Relaxed structures: R3m BaTiO3(11-20) on I-42d CuGaSe2(101)

3 cells of BaTiO3(11-20) on 2 of CuGaSe2(101), with [1-102] along [010]; the film is strained by +3.1% and −1.2% in the plane and −0.5% along its normal. The learned potential PET-MAD placed the film on the substrate, for up to three pairs of terminations. DFT then relaxed up to 6 Å on each side of the interface, with the rest of the substrate held and the rest of the film rigid, and the same atoms of each slab alone.

The interface (21 Ba, 20 Cu, 20 Ga, 63 O, 40 Se and 21 Ti atoms), relaxed in r2SCAN+rVV10:
185
Lattice="5.5943 0 0 0 12.3769 0 0 0 57.6" pbc="T T F"
Se 4.212 5.305 6.536
Se 1.415 11.493 6.536
Se 1.314 2.914 7.547
Se 4.111 9.103 7.547
Ga 2.404 0.838 7.724
Ga 5.201 7.027 7.724
Ga 2.785 4.657 8.321
Ga 5.582 10.845 8.321
Se 4.281 0.423 9.1
Se 1.484 6.612 9.1
Cu 0.112 2.336 9.54
Cu 2.91 8.524 9.54
Se 4.198 4.105 10.237
Se 1.401 10.294 10.237
Cu 5.562 5.978 10.853
Cu 2.765 12.167 10.853
Se 1.393 1.666 11.472
Se 4.191 7.855 11.472
Ga 2.797 3.527 12.113
Ga 0 9.715 12.113
Se 1.377 5.39 12.736
Se 4.174 11.579 12.736
Ga 0 1.065 13.36
Ga 2.797 7.253 13.36
Se 4.196 2.938 14.003
Se 1.399 9.126 14.003
Cu 0 4.791 14.608
Cu 2.797 10.98 14.608
Se 1.42 0.466 15.231
Se 4.217 6.654 15.231
Cu 2.797 2.329 15.855
Cu 0 8.518 15.855
Se 1.399 4.183 16.46
Se 4.196 10.371 16.46
Ga 2.797 6.055 17.103
Ga 0 12.244 17.103
Se 4.174 1.73 17.727
Se 1.377 7.919 17.727
Ga 0 3.593 18.35
Ga 2.797 9.782 18.35
Se 4.196 5.466 18.993
Se 1.399 11.655 18.993
Cu 2.797 1.131 19.598
Cu 0 7.32 19.598
Se 1.42 2.994 20.222
Se 4.217 9.183 20.222
Cu 2.797 4.858 20.845
Cu 0 11.046 20.845
Se 4.196 0.523 21.45
Se 1.399 6.711 21.45
Ga 0 2.396 22.093
Ga 2.797 8.584 22.093
Se 4.174 4.259 22.717
Se 1.377 10.447 22.717
Ga 0 6.122 23.34
Ga 2.797 12.31 23.34
Se 1.399 1.806 23.984
Se 4.196 7.995 23.984
Cu 2.797 3.66 24.588
Cu 0 9.848 24.588
Se 1.42 5.523 25.212
Se 4.217 11.711 25.212
Cu 5.568 1.214 25.829
Cu 2.864 7.318 25.865
Se 1.436 9.188 26.347
Se 4.211 3.078 26.465
Ga 2.768 11.072 27.022
Ga 0.029 4.94 27.143
Se 1.445 0.64 27.632
Se 4.133 6.745 27.814
Ga 0.053 8.602 28.223
Ga 2.83 2.523 28.382
Se 4.274 10.543 28.804
Cu 5.278 0.308 29.091
Se 1.462 4.407 29.061
Cu 0.546 2.497 30.049
Cu 3.036 6.459 29.973
Se 1.224 8.049 30.184
Se 3.914 1.762 30.367
Cu 2.881 9.554 30.439
O 3.708 6.039 31.748
O 1.087 1.899 31.849
O 3.866 10.106 31.961
Ba 5.252 3.884 32.848
Ba 5.226 12.124 32.827
Ba 5.206 7.977 32.939
Ti 2.301 1.696 33.122
O 2.455 4.003 33.117
O 2.434 12.218 33.131
Ti 2.621 5.842 33.169
O 2.388 8.111 33.228
Ti 2.585 9.95 33.239
O 4.023 1.889 34.291
O 0.937 5.979 34.321
O 0.874 10.176 34.313
O 3.836 5.99 34.518
O 1.156 1.861 34.557
O 3.753 10.092 34.625
Ti 5.229 1.691 35.804
O 5.283 3.99 35.818
Ti 5.329 5.801 35.833
O 5.29 8.126 35.832
Ti 5.305 9.948 35.846
O 5.246 12.253 35.817
Ba 2.493 3.821 35.858
Ba 2.486 7.945 35.902
Ba 2.45 12.111 35.876
O 3.874 1.867 37.199
O 1.091 5.972 37.21
O 1.094 10.115 37.206
O 1.09 1.857 37.278
O 3.88 5.984 37.261
O 3.885 10.113 37.295
Ti 2.482 1.697 38.635
Ti 2.482 5.823 38.635
Ti 2.482 9.949 38.635
Ba 5.286 3.832 38.65
O 2.504 3.994 38.663
Ba 5.286 7.957 38.65
O 2.504 8.119 38.663
Ba 5.286 12.083 38.65
O 2.504 12.245 38.663
O 3.886 1.85 40.085
O 1.082 1.853 40.07
O 1.082 5.978 40.07
O 3.886 5.975 40.085
O 1.082 10.104 40.07
O 3.886 10.101 40.085
Ti 5.279 1.697 41.448
Ti 5.279 5.823 41.448
Ti 5.279 9.949 41.448
Ba 2.488 3.832 41.463
O 5.301 3.994 41.475
Ba 2.488 7.957 41.463
O 5.301 8.119 41.475
Ba 2.488 12.083 41.463
O 5.301 12.245 41.475
O 1.089 1.85 42.898
O 3.879 1.853 42.883
O 1.089 5.975 42.898
O 3.879 5.978 42.883
O 1.089 10.101 42.898
O 3.879 10.104 42.883
Ti 2.482 1.697 44.261
Ba 5.286 3.832 44.276
O 2.504 3.994 44.288
Ti 2.482 5.823 44.261
Ba 5.286 7.957 44.276
O 2.504 8.119 44.288
Ti 2.482 9.949 44.261
Ba 5.286 12.083 44.276
O 2.504 12.245 44.288
O 3.886 1.85 45.711
O 1.082 1.853 45.695
O 1.082 5.978 45.695
O 3.886 5.975 45.711
O 1.082 10.104 45.695
O 3.886 10.101 45.711
Ti 5.332 1.681 47.103
Ba 2.485 3.824 47.062
O 5.288 3.985 47.113
Ti 5.332 5.806 47.103
Ba 2.485 7.95 47.062
O 5.288 8.11 47.113
Ti 5.332 9.932 47.103
Ba 2.485 12.075 47.062
O 5.288 12.236 47.113
O 3.796 1.836 48.386
O 3.796 5.962 48.386
O 3.796 10.087 48.386
O 0.909 1.886 48.609
O 0.909 6.012 48.609
O 0.909 10.138 48.609
Ti 2.651 1.709 49.784
Ti 2.651 5.835 49.784
Ti 2.651 9.961 49.784
O 2.352 3.974 49.859
O 2.352 8.099 49.859
O 2.352 12.225 49.859
Ba 5.229 3.843 50.061
Ba 5.229 7.968 50.061
Ba 5.229 12.094 50.061
O 3.833 1.863 51.063
O 3.833 5.989 51.063
O 3.833 10.115 51.063

The strained slab of R3m BaTiO3(11-20) alone (21 Ba, 63 O and 21 Ti atoms), relaxed in r2SCAN+rVV10:
105
Lattice="5.5943 0 0 0 12.3769 0 0 0 33.6" pbc="T T F"
O 1.027 1.863 7.229
O 3.876 5.993 7.218
O 3.867 10.115 7.228
Ba 5.282 3.87 8.226
Ba 5.236 7.995 8.208
Ba 5.222 12.123 8.221
O 2.475 3.963 8.431
O 2.349 8.114 8.416
O 2.459 12.223 8.434
Ti 2.234 1.733 8.482
Ti 2.682 5.85 8.48
Ti 2.657 9.99 8.481
O 4.033 1.883 9.619
O 0.907 5.972 9.628
O 0.881 10.179 9.636
O 1.15 1.855 9.925
O 3.792 6.008 9.903
O 3.764 10.066 9.913
O 5.273 3.995 11.14
O 5.29 8.12 11.135
O 5.231 12.249 11.142
Ti 5.202 1.691 11.15
Ba 2.488 3.843 11.196
Ti 5.332 5.816 11.151
Ba 2.478 7.968 11.196
Ti 5.316 9.942 11.152
Ba 2.442 12.091 11.195
O 3.861 1.87 12.524
O 1.086 5.981 12.525
O 1.079 10.115 12.526
O 1.076 1.856 12.608
O 3.872 5.992 12.602
O 3.868 10.111 12.604
Ti 2.472 1.7 13.959
Ba 5.276 3.835 13.974
O 2.494 3.997 13.986
Ti 2.472 5.826 13.959
Ba 5.276 7.961 13.974
O 2.494 8.122 13.986
Ti 2.472 9.952 13.959
Ba 5.276 12.086 13.974
O 2.494 12.248 13.986
O 1.072 1.856 15.394
O 3.876 1.853 15.409
O 1.072 5.981 15.394
O 3.876 5.978 15.409
O 1.072 10.107 15.394
O 3.876 10.104 15.409
Ti 5.269 1.7 16.772
Ba 2.478 3.835 16.787
O 5.291 3.997 16.799
Ti 5.269 5.826 16.772
Ba 2.478 7.961 16.787
O 5.291 8.122 16.799
Ti 5.269 9.952 16.772
Ba 2.478 12.086 16.787
O 5.291 12.248 16.799
O 1.079 1.853 18.222
O 3.869 1.856 18.207
O 1.079 5.978 18.222
O 3.869 5.981 18.207
O 1.079 10.104 18.222
O 3.869 10.107 18.207
Ti 2.472 1.7 19.585
Ba 5.276 3.835 19.599
O 2.494 3.997 19.612
Ti 2.472 5.826 19.585
Ba 5.276 7.961 19.599
O 2.494 8.122 19.612
Ti 2.472 9.952 19.585
Ba 5.276 12.086 19.599
O 2.494 12.248 19.612
O 1.072 1.856 21.019
O 3.876 1.853 21.035
O 1.072 5.981 21.019
O 3.876 5.978 21.035
O 1.072 10.107 21.019
O 3.876 10.104 21.035
Ti 5.322 1.684 22.427
Ba 2.475 3.827 22.386
O 5.278 3.988 22.437
Ti 5.322 5.809 22.427
Ba 2.475 7.953 22.386
O 5.278 8.114 22.437
Ti 5.322 9.935 22.427
Ba 2.475 12.079 22.386
O 5.278 12.239 22.437
O 3.786 1.839 23.71
O 3.786 5.965 23.71
O 3.786 10.09 23.71
O 0.899 1.889 23.933
O 0.899 6.015 23.933
O 0.899 10.141 23.933
Ti 2.641 1.713 25.108
Ti 2.641 5.838 25.108
Ti 2.641 9.964 25.108
O 2.342 3.977 25.183
O 2.342 8.102 25.183
O 2.342 12.228 25.183
Ba 5.219 3.846 25.385
Ba 5.219 7.971 25.385
Ba 5.219 12.097 25.385
O 3.823 1.867 26.387
O 3.823 5.992 26.387
O 3.823 10.118 26.387

The interface (21 Ba, 20 Cu, 20 Ga, 63 O, 40 Se and 21 Ti atoms), relaxed in r2SCAN+rVV10:
185
Lattice="5.5943 0 0 0 12.3769 0 0 0 57.6" pbc="T T F"
Se 3.815 1.667 6.542
Se 1.018 7.855 6.542
Cu 5.514 0.382 7.233
Cu 2.717 6.571 7.233
Cu 5.272 2.949 7.828
Cu 2.475 9.137 7.828
Se 4.3 5.226 8.125
Se 1.503 11.415 8.125
Ga 2.882 1.01 8.634
Ga 0.085 7.199 8.634
Se 1.42 2.841 9.379
Se 4.217 9.029 9.379
Ga 2.802 4.752 9.975
Ga 0.004 10.941 9.975
Se 4.192 0.419 10.614
Se 1.395 6.607 10.614
Cu 5.589 2.265 11.217
Cu 2.792 8.454 11.217
Se 4.217 4.126 11.841
Se 1.42 10.314 11.841
Cu 0 5.989 12.464
Cu 2.797 12.177 12.464
Se 1.399 1.654 13.069
Se 4.196 7.842 13.069
Ga 2.797 3.527 13.712
Ga 0 9.715 13.712
Se 1.377 5.39 14.336
Se 4.174 11.579 14.336
Ga 0 1.065 14.96
Ga 2.797 7.253 14.96
Se 4.196 2.938 15.603
Se 1.399 9.126 15.603
Cu 0 4.791 16.207
Cu 2.797 10.98 16.207
Se 1.42 0.466 16.831
Se 4.217 6.654 16.831
Cu 2.797 2.329 17.455
Cu 0 8.518 17.455
Se 1.399 4.183 18.059
Se 4.196 10.371 18.059
Ga 2.797 6.055 18.702
Ga 0 12.244 18.702
Se 4.174 1.73 19.326
Se 1.377 7.919 19.326
Ga 0 3.593 19.95
Ga 2.797 9.782 19.95
Se 4.196 5.466 20.593
Se 1.399 11.655 20.593
Cu 2.797 1.131 21.197
Cu 0 7.32 21.197
Se 1.42 2.994 21.821
Se 4.217 9.183 21.821
Cu 2.797 4.858 22.445
Cu 0 11.046 22.445
Se 4.196 0.523 23.049
Se 1.399 6.711 23.049
Ga 0 2.396 23.692
Ga 2.797 8.584 23.692
Se 4.174 4.259 24.316
Se 1.377 10.447 24.316
Ga 0 6.122 24.94
Ga 2.797 12.31 24.94
Se 1.394 1.792 25.596
Se 4.186 7.971 25.587
Cu 2.757 3.68 26.191
Cu 5.572 9.834 26.175
Se 4.234 11.734 26.77
Se 1.372 5.525 26.859
Cu 0.13 1.105 27.545
Cu 2.89 7.309 27.5
Se 4.281 3.015 27.927
Se 1.446 9.167 27.942
Ga 2.826 11.029 28.598
Ga 5.451 5.005 28.727
Ga 2.442 2.54 29.285
Se 1.364 0.466 29.504
Se 4.156 6.831 29.476
Ga 0.112 8.66 29.883
Se 4.362 10.54 30.284
Se 1.39 4.324 30.432
O 0.935 8.578 31.56
O 4.043 4.399 31.924
O 3.919 0.451 31.992
Ba 2.675 6.452 32.749
Ba 2.542 10.639 32.891
Ba 2.618 2.37 32.982
Ti 5.285 4.273 33.111
O 5.431 6.592 33.096
O 5.463 10.807 33.138
Ti 5.19 0.279 33.159
O 5.535 2.412 33.168
Ti 5.549 8.421 33.173
O 3.938 8.637 34.209
O 1.446 4.557 34.334
O 1.412 0.352 34.394
O 1.229 8.589 34.431
O 4.125 0.371 34.645
O 4.175 4.43 34.586
Ti 2.591 0.164 35.831
O 2.639 2.502 35.841
Ti 2.627 4.316 35.812
O 2.702 6.647 35.794
Ti 2.692 8.447 35.846
Ba 5.433 10.609 35.838
O 2.65 10.694 35.82
Ba 5.447 2.33 35.9
Ba 5.481 6.416 35.851
O 1.257 0.336 37.234
O 1.262 4.502 37.216
O 1.274 8.583 37.221
O 4.082 8.601 37.173
O 4.061 0.346 37.309
O 4.07 4.5 37.289
Ti 5.46 0.19 38.632
Ba 2.656 2.324 38.647
Ti 5.46 4.315 38.632
Ba 2.656 6.45 38.647
Ti 5.46 8.441 38.632
Ba 2.656 10.575 38.647
O 5.438 2.486 38.659
O 5.438 6.612 38.659
O 5.438 10.737 38.659
O 1.265 0.345 40.066
O 4.056 0.342 40.082
O 1.265 4.47 40.066
O 4.056 4.468 40.082
O 1.265 8.596 40.066
O 4.056 8.593 40.082
Ti 2.663 0.19 41.444
Ti 2.663 4.315 41.444
Ti 2.663 8.441 41.444
Ba 5.453 2.324 41.459
O 2.641 2.486 41.472
Ba 5.453 6.45 41.459
O 2.641 6.612 41.472
Ba 5.453 10.575 41.459
O 2.641 10.737 41.472
O 1.259 0.342 42.894
O 4.063 0.345 42.879
O 1.259 4.468 42.894
O 4.063 4.47 42.879
O 1.259 8.593 42.894
O 4.063 8.596 42.879
Ti 5.46 0.19 44.257
Ba 2.656 2.324 44.272
O 5.438 2.486 44.284
Ti 5.46 4.315 44.257
Ba 2.656 6.45 44.272
O 5.438 6.612 44.284
Ti 5.46 8.441 44.257
Ba 2.656 10.575 44.272
O 5.438 10.737 44.284
O 1.265 0.345 45.692
O 4.056 0.342 45.707
O 1.265 4.47 45.692
O 4.056 4.468 45.707
O 1.265 8.596 45.692
O 4.056 8.593 45.707
Ti 2.609 0.173 47.099
Ba 5.456 2.317 47.058
O 2.654 2.477 47.109
Ti 2.609 4.299 47.099
Ba 5.456 6.442 47.058
O 2.654 6.603 47.109
Ti 2.609 8.424 47.099
Ba 5.456 10.568 47.058
O 2.654 10.728 47.109
O 4.146 0.328 48.383
O 4.146 4.454 48.383
O 4.146 8.579 48.383
O 1.438 0.379 48.605
O 1.438 4.504 48.605
O 1.438 8.63 48.605
Ti 5.291 0.202 49.78
Ti 5.291 4.327 49.78
Ti 5.291 8.453 49.78
O 5.59 2.466 49.856
O 5.59 6.591 49.856
O 5.59 10.717 49.856
Ba 2.712 2.335 50.057
Ba 2.712 6.461 50.057
Ba 2.712 10.586 50.057
O 4.108 0.356 51.06
O 4.108 4.481 51.06
O 4.108 8.607 51.06
